Relaxed structures from a DFT study of gaseous Ru(CO)3(CNMe); name: tricarbonyl(methyl isocyanide)ruthenium

They can include metastable forms and fragments. An ion may have rearranged or come apart. Learned potentials proposed many of the starting structures.

The neutral form of Ru(CO)3(CNMe) (5 C, 3 H, 1 N, 3 O and 1 Ru atoms, singlet), relaxed in ωB97X-D3(BJ):
13
pbc="F F F"
Ru 0.595 0.625 1.251
C -0.861 1.849 1.236
O -1.617 2.701 1.084
C 1.353 1.472 2.796
O 1.792 1.933 3.745
C 2.296 0.546 0.403
O 3.263 0.689 -0.201
C -0.247 -0.462 -0.227
N -0.739 -1.114 -1.05
C -1.342 -1.906 -2.063
H -0.631 -2.052 -2.888
H -1.622 -2.883 -1.646
H -2.242 -1.399 -2.44

The cation of Ru(CO)3(CNMe) (5 C, 3 H, 1 N, 3 O and 1 Ru atoms, charge +1, doublet), relaxed in ωB97X-D3(BJ):
13
pbc="F F F"
Ru 0.685 1.003 0.938
C -1.083 1.857 1.262
O -2.089 2.334 1.436
C 1.554 2.291 2.15
O 2.052 3.028 2.845
C 2.433 0.117 0.583
O 3.418 -0.391 0.376
C -0.226 -0.341 -0.323
N -0.74 -1.093 -1.025
C -1.382 -2.028 -1.898
H -2.438 -2.115 -1.61
H -1.301 -1.662 -2.93
H -0.883 -3.002 -1.802

The anion of Ru(CO)3(CNMe) (5 C, 3 H, 1 N, 3 O and 1 Ru atoms, charge -1, doublet), relaxed in ωB97X-D3(BJ):
13
pbc="F F F"
Ru 0.691 -0.366 1.301
C 1.882 -1.725 0.664
O 2.599 -2.542 0.252
C 1.892 1.085 1.251
O 2.561 2.023 1.077
C -0.564 0.363 2.553
O -1.338 0.817 3.292
C -0.586 -0.637 -0.052
N -1.353 -0.683 -0.994
C -1.425 0.237 -2.109
H -1.264 -0.306 -3.055
H -2.426 0.695 -2.154
H -0.67 1.039 -2.026
